Relaxed surfaces of K2WMo2O10 (P212121)

Miller indices refer to the conventional cell with roughly a = 12.9 Å, b = 7.5 Å, c = 8.8 Å. A slab's termination, or an adsorbate's site, needn't be the most stable one. Unless it was free, the lattice is the bulk crystal's, which may come from another functional.

A (101) slab with K2 beyond the crystal's formula (K34Mo32O160W16, net moment 1.7 μB), relaxed in r2SCAN+rVV10:
242
Lattice="15.1139 0 0 0 15.6037 0 0 0 32.0553" pbc="T T F"
K 1.916 10.159 8.183
K 5.611 0.299 9.106
K 13.102 0.274 9.106
O 5.681 3.162 9.078
O 13.219 3.156 9.078
O 11.645 10.721 9.237
O 14.816 10.646 9.335
O 4.172 10.694 9.263
O 7.287 10.704 9.276
O 5.657 5.857 9.569
O 13.197 5.853 9.563
O 0.2 13.389 9.686
O 3.697 13.395 9.657
O 7.71 13.389 9.667
O 11.206 13.419 9.662
K 1.852 5.955 10.019
K 9.397 6.085 9.966
Mo 5.655 4.32 10.337
Mo 13.196 4.318 10.333
K 5.75 8.601 10.291
K 13.125 8.61 10.259
O 0.243 1.34 10.374
O 3.472 1.341 10.367
O 7.812 1.342 10.395
O 11.016 1.339 10.386
O 1.919 8.771 10.431
O 9.445 8.781 10.494
W 3.857 11.888 10.509
Mo 7.569 11.881 10.472
W 11.372 11.889 10.474
Mo 15.087 11.905 10.519
O 1.962 11.578 10.696
O 9.468 11.647 10.825
O 3.864 4.157 11.006
O 11.413 4.155 11.017
O 14.986 4.186 11.035
O 5.715 12.025 11.037
O 13.214 12.06 11.009
O 7.436 4.186 11.05
K 1.933 14.792 11.287
K 9.473 14.783 11.294
O 5.691 14.907 11.445
O 13.256 14.921 11.456
O 3.835 6.894 11.632
O 11.379 6.899 11.639
O 7.45 6.949 11.691
O 15 6.95 11.672
O 5.637 2.445 11.836
O 13.195 2.445 11.835
Mo 0.011 2.137 11.867
Mo 7.568 2.137 11.889
W 3.709 2.162 11.876
W 11.268 2.158 11.893
Mo 1.933 9.633 11.94
Mo 9.473 9.651 11.969
O 1.859 2.659 12.138
O 0.139 10.335 12.105
O 3.735 10.305 12.062
O 11.28 10.345 12.065
O 7.667 10.354 12.125
O 9.417 2.647 12.168
O 5.648 5.118 12.524
O 13.201 5.122 12.515
O 3.902 12.94 12.454
O 7.487 12.999 12.518
O 11.456 12.987 12.506
O 15.039 12.96 12.481
Mo 5.699 13.667 12.613
Mo 13.239 13.673 12.615
O 1.846 5.362 12.813
O 9.405 5.354 12.823
Mo 3.8 5.626 12.808
W 7.487 5.61 12.816
Mo 11.35 5.624 12.805
W 15.038 5.617 12.805
O 0.045 0.872 13.028
O 3.681 0.854 13.028
O 7.584 0.869 13.046
O 11.256 0.851 13.046
O 1.934 8.464 13.175
O 9.488 8.49 13.217
O 1.933 11.37 13.473
O 9.482 11.394 13.535
O 0.07 3.637 13.635
O 3.648 3.62 13.605
O 11.21 3.617 13.615
O 7.631 3.632 13.651
K 5.718 8.522 13.821
K 13.263 8.52 13.815
O 5.701 11.592 13.818
O 13.272 11.581 13.808
W 0.085 11.452 14.046
Mo 3.768 11.45 14.077
W 7.635 11.469 14.069
Mo 11.33 11.461 14.083
O 5.644 14.429 14.15
O 13.264 14.427 14.157
Mo 1.859 3.486 14.318
Mo 9.423 3.481 14.332
O 4.048 6.387 14.329
O 11.609 6.378 14.328
O 14.784 6.38 14.346
O 7.231 6.371 14.358
K 5.613 1.55 14.853
K 13.197 1.554 14.853
O 0.125 9.963 14.95
O 3.729 9.954 14.916
O 11.306 9.962 14.919
O 7.659 9.981 14.973
O 1.853 1.961 15.073
O 9.427 1.956 15.088
K 1.947 14.935 15.231
K 9.533 14.927 15.227
O 3.497 12.629 15.297
O 11.094 12.633 15.318
O 0.359 12.655 15.275
O 7.883 12.673 15.305
O 1.878 4.664 15.562
O 9.444 4.66 15.574
K 1.842 7.561 15.669
K 9.404 7.558 15.681
K 5.623 5.362 16.377
K 13.179 5.358 16.382
O 5.657 8.26 16.484
O 13.222 8.255 16.488
O 7.31 0.287 16.732
O 4.1 0.247 16.753
O 11.699 0.263 16.777
O 14.838 0.288 16.764
K 5.733 13.599 16.83
K 13.305 13.585 16.823
O 5.631 10.965 16.97
O 13.206 10.956 16.978
O 3.881 2.939 17.081
O 7.528 2.957 17.138
O 11.46 2.955 17.106
O 15.064 2.964 17.136
K 1.838 11.362 17.203
K 9.415 11.372 17.202
O 0.272 6.531 17.725
O 7.828 6.542 17.727
O 11.008 6.537 17.706
O 3.449 6.551 17.697
Mo 5.64 9.44 17.726
Mo 13.199 9.431 17.733
O 1.866 14.094 17.907
O 9.484 14.096 17.897
W 3.856 1.453 17.989
Mo 7.55 1.456 17.969
W 11.42 1.464 18.007
Mo 15.104 1.471 17.981
O 1.922 1.33 18.24
O 9.493 1.335 18.244
K 1.939 4.399 18.226
K 9.485 4.398 18.245
O 3.848 9.287 18.41
O 7.428 9.304 18.438
O 11.409 9.282 18.413
O 5.703 1.526 18.52
O 14.986 9.296 18.451
O 13.268 1.549 18.583
O 5.709 4.43 18.839
O 13.268 4.454 18.879
O 3.802 12.05 19.014
O 11.383 12.047 19.021
O 7.472 12.069 19.009
O 15.021 12.063 19.026
Mo 0.021 7.291 19.247
W 3.707 7.309 19.241
Mo 7.571 7.296 19.25
W 11.26 7.303 19.247
O 5.625 7.564 19.233
O 13.182 7.557 19.239
Mo 1.92 14.855 19.444
Mo 9.459 14.85 19.439
O 1.869 7.799 19.534
O 9.423 7.798 19.535
O 3.708 15.524 19.539
O 7.676 15.538 19.548
O 0.124 15.582 19.603
O 11.26 15.563 19.572
O 3.889 2.566 19.931
O 11.473 2.584 19.95
O 5.637 10.271 19.89
O 13.195 10.261 19.913
O 7.501 2.575 19.991
O 15.07 2.614 19.992
Mo 5.695 3.269 20.087
Mo 13.267 3.286 20.113
O 1.858 10.472 20.224
O 9.416 10.475 20.215
Mo 3.789 10.78 20.171
W 7.489 10.761 20.161
Mo 11.347 10.782 20.182
W 15.045 10.756 20.179
O 0.054 6.024 20.421
O 3.67 5.968 20.365
O 7.601 6.021 20.415
O 11.222 5.971 20.381
O 1.913 13.616 20.613
O 9.476 13.602 20.599
K 5.696 13.739 20.763
K 13.267 13.731 20.766
O 1.937 0.895 21.019
O 9.435 0.859 21.046
O 3.656 8.731 21.009
O 11.208 8.734 21.014
O 0.084 8.761 21.05
O 7.635 8.764 21.036
O 5.689 1.274 21.23
O 13.298 1.342 21.359
W 0.078 1.031 21.546
Mo 11.308 1.014 21.536
Mo 3.79 1.039 21.584
W 7.593 1.032 21.581
O 5.667 4.14 21.562
O 13.253 4.149 21.622
Mo 1.874 8.597 21.72
Mo 9.42 8.602 21.718
O 4.033 11.575 21.665
O 7.239 11.579 21.669
O 11.579 11.58 21.676
O 14.805 11.578 21.688
K 1.97 4.317 21.76
K 9.347 4.311 21.797
K 13.186 6.964 22.034
K 5.619 6.836 22.089
O 3.932 15.135 22.389
O 7.426 15.106 22.393
O 11.535 15.133 22.368
O 15.032 15.129 22.399
O 1.874 7.06 22.487
O 9.422 7.068 22.491
O 11.038 2.273 22.72
O 0.395 2.226 22.792
O 3.507 2.215 22.781
O 7.865 2.201 22.817
K 1.829 12.616 22.95
K 9.328 12.645 22.948
O 1.899 9.754 22.98
O 9.443 9.765 22.973
K 13.254 2.762 23.871

A (101) slab with K2 beyond the crystal's formula (K34Mo32O160W16, net moment 1.9 μB), relaxed in r2SCAN+rVV10:
242
Lattice="15.1139 0 0 0 15.6037 0 0 0 30.8965" pbc="T T F"
K 5.596 10.532 8.536
O 5.551 13.529 8.463
O 13.378 13.517 8.465
K 13.139 10.574 8.565
O 7.26 5.529 8.746
O 11.689 5.527 8.724
O 4.102 5.565 8.743
K 1.825 13.395 8.67
O 14.85 5.537 8.769
O 5.556 0.633 8.917
O 13.308 0.617 8.912
O 0.124 8.228 9.13
O 7.709 8.205 9.109
O 11.256 8.223 9.138
O 3.705 8.276 9.132
K 9.376 0.947 9.321
K 1.84 1.297 9.372
K 5.661 3.441 9.615
K 13.151 3.399 9.618
O 11.027 11.737 9.738
O 7.772 11.759 9.734
Mo 5.591 14.712 9.705
Mo 13.27 14.7 9.707
O 3.464 11.742 9.84
O 9.436 3.609 9.909
O 1.919 3.746 9.921
Mo 7.562 6.708 9.933
O 0.271 11.746 9.871
W 11.393 6.693 9.957
Mo 15.112 6.727 9.953
W 3.835 6.751 9.964
O 1.922 6.541 10.298
O 9.476 6.462 10.258
O 11.474 14.542 10.346
O 3.796 14.547 10.38
O 7.385 14.601 10.383
O 15.063 14.574 10.417
O 5.701 6.879 10.487
O 13.254 6.854 10.503
K 9.483 9.597 10.698
K 1.896 9.572 10.798
O 11.398 1.671 10.934
O 13.228 9.732 10.939
O 5.737 9.754 10.921
O 3.831 1.746 11.041
O 7.38 1.761 11.026
O 15.036 1.789 11.08
Mo 7.59 12.56 11.233
W 11.267 12.564 11.245
O 13.184 12.813 11.252
O 5.635 12.854 11.256
Mo 1.928 4.531 11.446
Mo 9.47 4.453 11.397
W 3.753 12.517 11.391
Mo 15.099 12.495 11.43
O 11.279 5.132 11.517
O 9.413 13.109 11.474
O 0.121 5.203 11.597
O 3.735 5.207 11.557
O 7.666 5.165 11.566
O 1.89 12.988 11.618
O 13.248 15.524 11.843
O 5.611 15.51 11.862
O 3.925 7.828 11.959
O 7.505 7.796 11.953
O 11.451 7.761 11.96
O 15.029 7.822 11.991
Mo 11.359 0.422 12.139
Mo 5.722 8.506 12.081
Mo 13.229 8.486 12.099
O 1.868 0.132 12.175
O 9.375 0.215 12.174
Mo 3.795 0.436 12.166
W 7.476 0.43 12.158
W 15.055 0.416 12.165
O 7.638 11.298 12.399
O 11.182 11.267 12.408
O 3.738 11.193 12.511
O 1.948 3.311 12.638
O 9.47 3.269 12.623
O 0.02 11.223 12.574
O 1.929 6.236 12.997
O 9.485 6.174 12.974
O 0.084 14.016 13.03
O 3.681 13.995 13.004
O 11.193 14.037 12.956
O 7.624 14.061 12.997
K 13.296 3.321 13.249
K 5.685 3.345 13.252
O 5.71 6.411 13.265
O 13.26 6.403 13.29
Mo 11.324 6.248 13.543
W 0.073 6.293 13.539
Mo 3.785 6.3 13.544
W 7.638 6.264 13.502
O 13.182 9.244 13.639
O 5.739 9.258 13.624
O 14.806 1.14 13.728
O 4.042 1.161 13.704
O 7.182 1.177 13.701
O 11.639 1.165 13.669
Mo 1.884 13.883 13.722
Mo 9.412 13.917 13.682
K 5.727 11.989 14.272
K 13.078 11.962 14.274
O 11.31 4.738 14.36
O 0.123 4.792 14.423
O 3.74 4.811 14.398
O 7.651 4.78 14.415
O 9.407 12.393 14.437
O 1.888 12.379 14.513
K 1.962 9.74 14.63
K 9.5 9.733 14.593
O 7.891 7.473 14.733
O 11.054 7.403 14.784
O 0.328 7.487 14.781
O 3.548 7.487 14.765
O 1.894 15.088 14.941
O 9.438 15.088 14.933
K 9.406 2.324 15.076
K 1.835 2.359 15.108
K 5.624 0.227 15.826
K 13.174 0.189 15.782
O 5.644 3.07 15.959
O 13.246 3.059 15.96
O 11.635 10.644 16.145
O 4.137 10.703 16.131
O 7.301 10.726 16.142
O 14.854 10.687 16.105
K 5.754 8.422 16.297
K 13.267 8.41 16.271
O 13.222 5.769 16.381
O 5.63 5.765 16.461
O 11.445 13.342 16.459
O 3.882 13.392 16.497
O 7.526 13.397 16.527
O 15.076 13.359 16.505
K 1.953 6.182 16.618
K 9.296 6.172 16.628
O 0.265 1.383 17.206
O 3.401 1.374 17.202
O 7.858 1.387 17.214
O 11.029 1.407 17.161
Mo 5.629 4.238 17.212
Mo 13.223 4.268 17.175
O 1.957 8.897 17.26
O 9.405 8.907 17.269
Mo 0.001 11.857 17.335
W 3.863 11.889 17.377
Mo 7.547 11.902 17.371
W 11.401 11.859 17.373
O 1.932 11.736 17.606
O 9.478 11.756 17.631
K 9.511 14.832 17.632
K 1.91 14.807 17.659
O 3.842 4.094 17.901
O 7.411 4.117 17.936
O 11.421 4.134 17.863
O 15.018 4.156 17.896
O 13.26 11.922 17.896
O 5.706 11.973 17.925
O 11.355 6.925 18.322
O 13.271 14.844 18.255
O 5.701 14.882 18.275
O 15.074 6.96 18.382
O 3.858 6.857 18.497
O 7.404 6.886 18.49
Mo 0.014 2.111 18.742
W 3.698 2.121 18.744
Mo 7.582 2.128 18.746
W 11.274 2.131 18.723
O 5.598 2.337 18.718
O 13.201 2.414 18.724
Mo 1.941 9.655 18.8
Mo 9.45 9.658 18.812
O 0.144 10.335 18.92
O 11.249 10.326 18.922
O 3.725 10.363 18.925
O 1.833 2.639 19.043
O 9.468 2.632 19.043
O 7.671 10.38 18.954
O 13.227 5.163 19.277
O 11.452 12.948 19.298
O 3.889 12.991 19.333
O 15.066 12.952 19.336
O 5.633 5.045 19.421
O 7.502 13.012 19.379
Mo 13.26 13.624 19.447
W 15.09 5.637 19.503
Mo 11.321 5.655 19.467
Mo 5.692 13.697 19.501
O 1.857 5.299 19.64
O 9.404 5.337 19.645
Mo 3.811 5.596 19.662
W 7.488 5.588 19.652
O 11.248 0.758 19.808
O 0.047 0.804 19.87
O 3.61 0.789 19.875
O 7.623 0.877 19.948
O 1.956 8.411 19.963
O 9.451 8.408 19.968
K 13.233 8.58 20.101
K 5.702 8.555 20.197
O 1.921 11.283 20.393
O 9.474 11.289 20.408
O 0.018 3.606 20.52
O 3.608 3.553 20.514
O 7.693 3.608 20.546
O 11.282 3.576 20.477
O 13.256 11.613 20.595
O 5.696 11.689 20.641
W 0.057 11.408 20.922
Mo 11.335 11.421 20.949
W 7.611 11.452 20.948
O 11.606 6.402 21.027
Mo 3.779 11.449 20.956
O 13.247 14.408 20.972
O 5.665 14.543 20.989
O 14.8 6.413 21.054
Mo 1.814 3.442 21.194
Mo 9.489 3.45 21.185
O 3.992 6.397 21.162
O 7.246 6.413 21.159
K 1.884 14.72 21.293
K 9.37 14.746 21.267
K 13.154 1.251 21.526
K 5.611 1.605 21.573
O 15.046 9.88 21.749
O 3.92 9.946 21.771
O 7.469 9.927 21.775
O 11.469 9.926 21.781
O 1.782 1.919 21.985
O 9.526 1.927 21.976
O 0.325 12.589 22.147
O 11.073 12.618 22.126
K 13.167 4.756 22.225
O 3.478 12.62 22.15
O 7.907 12.626 22.175
K 9.359 7.564 22.34
O 1.774 4.628 22.434
O 9.595 4.629 22.431
K 1.819 7.634 22.35

A (101) slab with K2Mo2O6 beyond the crystal's formula (K34Mo34O166W16, net moment 2 μB), relaxed in r2SCAN+rVV10:
250
Lattice="15.1139 0 0 0 15.6037 0 0 0 34.9963" pbc="T T F"
O 1.62 12.852 8.574
O 14.749 14.898 8.726
K 1.976 10.389 9.326
K 9.541 9.997 9.53
Mo 1.026 14.203 9.495
O 2.23 15.469 9.643
K 1.76 2.307 10.304
K 5.196 0.083 10.534
K 12.872 0.084 10.461
O 11.644 10.931 10.547
O 4.153 10.85 10.58
O 7.363 10.862 10.569
O 14.848 10.855 10.643
O 13.362 2.942 10.66
O 5.506 2.976 10.66
O 13.294 5.641 11.018
O 5.56 5.672 11.032
O 3.747 13.485 11.214
O 7.73 13.476 11.186
O 11.128 13.548 11.185
O 0.419 13.594 11.171
K 9.363 5.96 11.455
K 1.82 6.282 11.481
O 9.486 8.828 11.84
O 1.934 8.891 11.809
O 7.745 1.274 11.919
O 11.02 1.279 11.929
Mo 5.574 4.194 11.87
Mo 13.259 4.166 11.862
W 3.92 11.906 11.926
Mo 7.586 11.924 11.891
W 11.443 11.989 11.904
Mo 0.051 11.832 11.978
O 0.285 1.225 12.095
O 3.405 1.321 12.068
O 2.015 11.654 12.18
O 9.489 11.666 12.181
O 13.256 12.224 12.353
O 11.454 4.04 12.514
O 5.754 12.039 12.473
O 3.794 4.077 12.596
O 7.378 4.078 12.557
O 15.037 4.056 12.615
K 9.444 14.773 12.867
O 13.271 15.004 12.937
K 2.019 14.722 13.028
O 5.706 14.937 12.953
O 7.54 6.826 13.146
O 11.29 6.773 13.083
O 3.725 6.843 13.169
O 15.094 6.845 13.189
Mo 1.988 9.703 13.334
Mo 9.522 9.7 13.334
Mo 7.565 2.069 13.41
W 11.247 2.092 13.438
O 11.303 10.429 13.417
O 5.618 2.377 13.484
O 13.198 2.353 13.486
O 0.158 10.437 13.478
O 3.772 10.359 13.472
O 7.726 10.404 13.508
Mo 15.099 2.033 13.582
W 3.716 2.1 13.6
O 9.404 2.605 13.663
O 1.845 2.562 13.84
O 15.067 13.031 13.946
O 5.615 5.09 14.008
O 13.201 5.068 13.994
O 3.959 12.968 13.971
O 7.523 13.018 13.981
O 11.486 13.023 13.951
Mo 5.741 13.694 14.118
Mo 13.271 13.735 14.071
W 7.471 5.533 14.304
W 15.037 5.532 14.326
Mo 3.772 5.579 14.322
Mo 11.344 5.554 14.281
O 1.852 5.259 14.413
O 9.409 5.255 14.358
O 7.639 0.804 14.573
O 11.186 0.787 14.595
O 1.919 8.522 14.555
O 9.549 8.534 14.573
O 3.693 0.768 14.719
O 0.045 0.784 14.752
K 13.305 8.549 14.804
K 5.752 8.552 14.812
O 1.962 11.405 14.925
O 9.524 11.4 14.94
O 11.206 3.571 15.141
O 3.661 3.564 15.213
O 7.624 3.589 15.192
O 5.742 11.602 15.245
O 13.302 11.647 15.193
O 0.049 3.573 15.252
W 0.109 11.504 15.475
Mo 3.813 11.468 15.516
W 7.674 11.459 15.479
Mo 11.371 11.483 15.486
O 13.251 14.461 15.626
O 11.626 6.391 15.747
O 5.721 14.444 15.66
O 14.75 6.342 15.836
O 4.062 6.375 15.812
O 7.204 6.361 15.808
Mo 1.854 3.464 15.946
Mo 9.417 3.466 15.881
O 11.403 9.941 16.229
O 3.789 9.932 16.279
O 7.684 9.942 16.332
O 0.097 9.97 16.293
K 5.742 1.571 16.407
K 13.096 1.589 16.4
O 9.426 1.937 16.63
O 1.87 1.954 16.726
O 7.922 12.63 16.746
K 2.005 14.939 16.741
K 9.541 14.906 16.698
O 3.549 12.594 16.783
O 11.107 12.586 16.776
O 0.377 12.651 16.756
O 9.453 4.633 17.126
K 1.823 7.542 17.091
K 9.379 7.533 17.071
O 1.88 4.66 17.164
O 13.225 8.267 17.83
K 5.605 5.386 17.92
K 13.156 5.382 17.904
O 5.665 8.283 17.865
O 4.163 0.313 18.227
O 7.35 0.307 18.239
O 14.862 0.354 18.19
K 13.326 13.598 18.235
O 11.69 0.248 18.255
O 13.217 10.974 18.271
K 5.779 13.606 18.314
O 5.636 10.978 18.359
K 1.934 11.342 18.595
K 9.347 11.331 18.589
O 11.426 2.932 18.686
O 0.009 3.007 18.736
O 3.905 2.998 18.679
O 7.627 2.96 18.743
Mo 13.195 9.462 19.049
O 10.972 6.586 19.144
Mo 5.633 9.45 19.111
O 0.282 6.547 19.193
O 7.848 6.529 19.236
O 3.424 6.555 19.195
O 1.938 14.077 19.333
O 9.476 14.065 19.37
Mo 7.596 1.431 19.515
W 11.44 1.409 19.528
Mo 0.03 1.46 19.471
W 3.897 1.467 19.506
O 1.963 1.314 19.735
O 11.388 9.354 19.738
O 9.522 1.276 19.817
O 3.842 9.327 19.805
O 7.424 9.348 19.847
O 14.999 9.358 19.786
O 5.748 1.52 20.051
O 13.293 1.515 20.07
K 1.974 4.369 20.206
K 9.526 4.371 20.164
O 11.389 12.141 20.249
O 15.026 12.154 20.285
O 5.784 4.385 20.418
O 13.241 4.398 20.439
O 3.853 12.114 20.416
O 7.409 12.132 20.388
O 5.632 7.664 20.634
O 13.184 7.664 20.58
Mo 15.104 7.342 20.681
W 3.692 7.386 20.696
Mo 7.566 7.366 20.703
W 11.256 7.392 20.657
Mo 1.962 14.838 20.87
Mo 9.491 14.781 20.929
O 1.836 7.824 20.996
O 9.421 7.86 20.987
O 3.743 15.512 21.002
O 0.179 15.565 21.014
O 7.706 15.49 21.052
O 11.287 15.488 21.057
O 13.181 10.356 21.159
O 5.625 10.318 21.325
W 15.05 10.821 21.403
Mo 11.323 10.888 21.416
O 3.953 2.521 21.487
O 11.487 2.48 21.517
O 15.102 2.568 21.526
O 1.839 10.543 21.514
O 9.421 10.568 21.504
W 7.47 10.829 21.547
O 7.53 2.484 21.572
Mo 3.786 10.851 21.581
Mo 5.75 3.219 21.657
Mo 13.317 3.218 21.662
O 11.305 6.075 21.79
O 15.049 6.079 21.834
O 3.77 6.095 21.856
O 7.52 6.147 21.901
O 1.927 13.6 22.04
K 13.357 13.804 21.965
O 9.493 13.507 22.057
K 5.661 13.75 22.129
O 0.016 8.844 22.404
O 3.601 8.844 22.44
O 11.256 8.862 22.373
O 1.975 0.892 22.513
O 7.675 8.88 22.473
O 9.477 0.684 22.65
O 5.712 1.253 22.811
O 13.349 1.268 22.816
O 14.74 11.599 22.936
O 11.622 11.691 22.906
Mo 11.384 1.085 23.019
W 7.663 0.923 23.094
W 0.141 1.021 23.065
Mo 3.806 1.003 23.099
Mo 1.798 8.727 23.129
Mo 9.478 8.753 23.126
O 3.967 11.649 23.071
O 7.242 11.643 23.055
O 13.258 4.031 23.187
O 5.719 4.092 23.151
K 13.129 6.641 23.512
K 5.6 6.964 23.537
O 11.758 14.928 23.828
O 7.344 14.972 23.818
O 15.086 15.043 23.771
O 3.946 15.052 23.8
O 1.785 7.249 23.967
O 9.514 7.276 23.968
O 1.73 9.946 24.338
O 9.58 9.975 24.331
O 7.864 1.987 24.447
O 0.374 2.072 24.416
O 3.586 2.062 24.423
O 11.066 2.063 24.352
K 1.423 12.843 24.458
K 9.092 12.831 24.535
K 13.099 10.62 24.705
O 13.573 13.061 25.359
K 5.764 2.927 25.463
Mo 12.363 14.321 25.504
K 13.308 2.532 25.668
O 10.973 13.617 26.269
O 12.948 0.071 26.426

A (101) slab with K2Mo4O14 beyond the crystal's formula (K14Mo16O74W6), relaxed in r2SCAN+rVV10:
110
Lattice="7.557 0 0 0 15.6037 0 0 0 29.6241" pbc="T T F"
K 5.618 10.83 7.826
O 5.691 13.414 7.803
O 6.823 4.919 8.178
O 5.679 0.483 8.305
K 1.515 1.836 8.375
O 0.859 7.115 8.867
Mo 5.644 14.575 9.07
O 3.447 11.522 9.177
O 0.262 11.551 9.161
O 1.989 4.223 9.319
Mo 7.175 6.035 9.413
O 5.691 6.951 9.77
O 3.865 14.362 9.761
O 7.408 14.417 9.84
O 5.615 9.688 10.132
O 3.542 1.49 10.201
K 1.924 9.207 10.209
O 7.549 1.617 10.416
Mo 0.022 12.391 10.631
W 3.693 12.419 10.643
O 5.636 12.67 10.605
O 1.853 12.924 10.896
Mo 2.114 4.535 11.008
O 0.113 5.131 11.039
O 5.595 15.482 11.175
O 3.841 5.022 11.287
Mo 3.716 0.319 11.431
Mo 5.623 8.488 11.352
W 7.45 0.278 11.515
O 3.929 7.82 11.527
O 7.404 7.766 11.485
O 1.811 15.577 11.623
O 0.072 11.154 11.823
O 1.912 3.097 11.894
O 3.67 11.169 11.863
O 1.933 6.224 12.27
K 5.778 3.306 12.444
O 0.061 13.92 12.421
O 3.632 13.949 12.359
O 4.021 1.196 12.88
O 5.725 6.303 12.853
O 5.743 9.303 12.893
Mo 3.836 6.234 13.045
W 0.105 6.307 12.983
O 7.17 1.051 13.056
Mo 1.856 13.839 13.106
K 5.672 12.056 13.561
O 0.237 4.781 13.82
O 1.881 12.3 13.839
O 3.553 4.817 13.973
K 1.964 9.715 14.002
O 0.411 7.475 14.227
O 3.469 7.48 14.175
O 1.889 14.991 14.378
K 1.762 2.274 14.458
K 5.54 0.272 15.166
O 5.668 3.16 15.246
O 4.189 10.675 15.397
O 7.247 10.671 15.449
K 5.743 8.435 15.622
O 7.331 13.334 15.651
O 5.659 5.85 15.785
O 4.016 13.369 15.804
K 1.894 6.094 16.063
Mo 5.635 4.311 16.518
O 3.392 1.495 16.568
W 3.883 11.844 16.641
Mo 0.058 11.916 16.58
O 0.242 1.351 16.744
O 1.965 8.847 16.732
O 1.947 11.848 16.771
O 3.839 4.23 17.203
K 1.999 14.844 17.18
O 7.41 4.201 17.265
O 5.711 11.926 17.354
O 5.691 15.053 17.73
O 3.85 6.996 17.801
O 7.449 6.981 17.761
O 5.59 2.573 18.001
W 3.672 2.269 18.109
O 0.15 10.33 18.097
O 3.625 10.385 18.139
Mo 7.494 2.228 18.193
Mo 1.845 9.662 18.272
O 0.062 13.128 18.337
O 1.817 2.668 18.45
O 3.892 13.019 18.585
Mo 5.892 13.615 18.617
O 5.632 5.227 18.728
O 1.857 5.481 19.019
W 7.472 5.731 18.981
Mo 3.801 5.759 18.993
O 3.771 0.93 19.208
O 7.321 1.057 19.424
K 5.702 8.943 19.415
O 1.837 8.462 19.492
O 3.629 3.733 19.784
O 0.087 3.788 19.863
O 1.912 11.199 19.854
Mo 3.396 12.115 20.211
O 5.767 13.928 20.305
O 7.226 6.629 20.447
O 4.041 6.599 20.463
Mo 1.866 3.575 20.554
O 4.637 11.035 20.757
K 5.294 0.71 21.249
O 1.901 2.063 21.319
O 3.045 13.231 21.447
O 1.912 4.736 21.821
K 1.839 7.32 21.798

A (101) slab with K2Mo4O14 beyond the crystal's formula (K14Mo16O74W6, net moment 2 μB), relaxed in r2SCAN+rVV10:
110
Lattice="7.557 0 0 0 15.6037 0 0 0 29.6241" pbc="T T F"
K 5.636 11.012 7.787
O 5.7 13.584 7.768
K 0.208 2.463 8.041
O 6.835 4.965 8.075
O 5.754 0.648 8.32
O 0.897 7.189 8.823
O 0.303 11.666 9.073
O 3.476 11.672 9.108
Mo 5.68 14.715 9.06
O 1.632 4.515 9.381
Mo 7.369 5.968 9.358
O 3.909 14.509 9.757
O 7.443 14.52 9.8
O 5.895 6.876 9.883
O 5.55 9.611 9.988
K 1.95 9.388 10.166
O 3.673 1.701 10.301
O 0.017 1.732 10.45
O 5.675 12.761 10.525
Mo 0.07 12.496 10.556
W 3.744 12.514 10.606
O 1.894 13.002 10.849
Mo 2.055 4.642 11.095
O 0.081 5.282 11.184
Mo 5.604 8.4 11.192
O 5.649 15.56 11.173
O 3.788 5.081 11.284
Mo 3.75 0.419 11.41
W 7.498 0.357 11.508
O 3.927 7.849 11.538
O 1.866 0.051 11.592
O 7.455 7.951 11.678
O 0.089 11.231 11.718
O 3.738 11.205 11.763
O 1.868 3.187 11.937
O 3.673 13.959 12.335
O 1.926 6.252 12.378
O 0.105 13.979 12.371
K 5.758 3.313 12.502
O 5.951 9.217 12.773
O 4.061 1.178 12.93
O 5.722 6.323 12.897
O 7.233 1.093 13.069
W 0.072 6.321 13.111
Mo 3.837 6.278 13.101
Mo 1.9 13.862 13.057
K 5.729 12.083 13.473
O 1.883 12.312 13.777
O 0.244 4.794 13.922
K 1.911 9.716 13.902
O 3.574 4.847 14.005
O 3.492 7.518 14.235
O 1.921 14.995 14.348
O 0.412 7.47 14.367
K 1.81 2.246 14.491
K 5.588 0.301 15.133
O 5.7 3.155 15.276
O 4.19 10.681 15.257
O 7.27 10.632 15.389
O 7.353 13.303 15.619
K 5.69 8.434 15.723
O 4.022 13.356 15.702
O 5.662 5.839 15.847
K 1.95 6.068 16.151
W 3.851 11.829 16.513
Mo 0.058 11.872 16.523
O 3.454 1.453 16.555
Mo 5.679 4.288 16.567
O 0.282 1.368 16.694
O 1.944 11.827 16.727
O 2.173 8.933 16.851
K 1.98 14.838 17.122
O 5.704 11.898 17.246
O 3.884 4.171 17.253
O 7.451 4.192 17.289
O 5.646 14.963 17.687
O 3.867 6.92 17.906
O 7.517 6.945 17.861
O 3.676 10.2 17.946
O 5.644 2.495 18.032
W 3.72 2.19 18.116
O 0.148 10.301 18.086
Mo 7.529 2.127 18.214
O 0.01 13.07 18.34
Mo 1.826 9.75 18.433
O 3.859 12.868 18.44
O 1.871 2.59 18.452
Mo 5.833 13.508 18.529
O 5.672 5.148 18.775
W 7.523 5.636 19.018
O 1.896 5.39 19.099
Mo 3.848 5.655 19.068
O 3.796 0.814 19.174
O 7.451 0.845 19.323
K 5.728 8.763 19.458
O 1.772 8.539 19.636
O 2.116 11.274 19.741
O 3.665 3.63 19.824
O 0.13 3.641 19.867
O 5.411 13.635 20.244
Mo 3.59 12.182 20.266
O 7.255 6.478 20.517
Mo 1.902 3.436 20.564
O 4.082 6.484 20.551
O 4.676 10.961 20.801
O 1.975 1.898 21.304
O 3.056 13.185 21.549
K 3.986 0.084 21.583
K 1.858 7.138 21.837
O 1.922 4.566 21.856
